Relaxed surfaces of K2ZnTe2 (Ibam)

Miller indices refer to the conventional cell with roughly a = 7.3 Å, b = 13.7 Å, c = 6.8 Å. A slab's termination, or an adsorbate's site, needn't be the most stable one. Unless it was free, the lattice is the bulk crystal's, which may come from another functional.

A (010) slab (8 K, 8 Te and 4 Zn atoms), relaxed in r2SCAN+rVV10:
20
Lattice="6.8833 0 0 0 7.2175 0 0 0 26.489" pbc="T T F"
K 3.442 1.389 7.801
K 0 5.829 7.801
Te 0 2.182 8.232
Te 3.442 5.036 8.232
Zn 1.721 3.609 9.748
Zn 5.162 3.609 9.748
Te 3.442 2.197 11.252
Te 0 5.021 11.252
K 0 1.33 11.72
K 3.442 5.888 11.72
K 3.442 2.279 14.769
K 0 4.938 14.769
Te 0 1.412 15.237
Te 3.442 5.805 15.237
Zn 1.721 0 16.741
Zn 5.162 0 16.741
Te 3.442 1.427 18.257
Te 0 5.791 18.257
K 0 2.22 18.688
K 3.442 4.997 18.688

A (010) slab with H added as an adsorbate (1 H, 8 K, 8 Te and 4 Zn atoms, net moment 1 μB), relaxed in r2SCAN+rVV10 with the first 14 atoms held:
21
Lattice="6.8833 0 0 0 7.2175 0 0 0 26.489" pbc="T T F"
K 3.442 1.389 6.551
K 0 5.829 6.551
Te 0 2.182 6.982
Te 3.442 5.036 6.982
Zn 1.721 3.609 8.498
Zn 5.162 3.609 8.498
Te 3.442 2.197 10.002
Te 0 5.021 10.002
K 0 1.33 10.47
K 3.442 5.888 10.47
K 3.442 2.279 13.519
K 0 4.938 13.519
Te 0 1.412 13.987
Te 3.442 5.805 13.987
Zn 1.662 7.138 15.45
Zn 5.178 7.214 15.51
Te 3.427 1.42 17.031
Te 6.882 5.778 17.003
K 0.059 2.209 17.485
K 3.485 4.972 17.521
H 4.547 2.587 18.273

A (010) slab with H added as an adsorbate (1 H, 8 K, 8 Te and 4 Zn atoms), relaxed in r2SCAN+rVV10 with the first 14 atoms held:
21
Lattice="6.8833 0 0 0 7.2175 0 0 0 26.489" pbc="T T F"
K 3.442 1.389 6.551
K 0 5.829 6.551
Te 0 2.182 6.982
Te 3.442 5.036 6.982
Zn 1.721 3.609 8.498
Zn 5.162 3.609 8.498
Te 3.442 2.197 10.002
Te 0 5.021 10.002
K 0 1.33 10.47
K 3.442 5.888 10.47
K 3.442 2.279 13.519
K 0 4.938 13.519
Te 0 1.412 13.987
Te 3.442 5.805 13.987
Zn 5.138 0.003 15.496
Zn 1.796 0.096 15.466
Te 3.475 1.461 17.043
Te 6.878 5.747 17.024
K 0.017 2.142 17.51
K 3.288 5.022 17.462
H 5.691 4.462 17.755
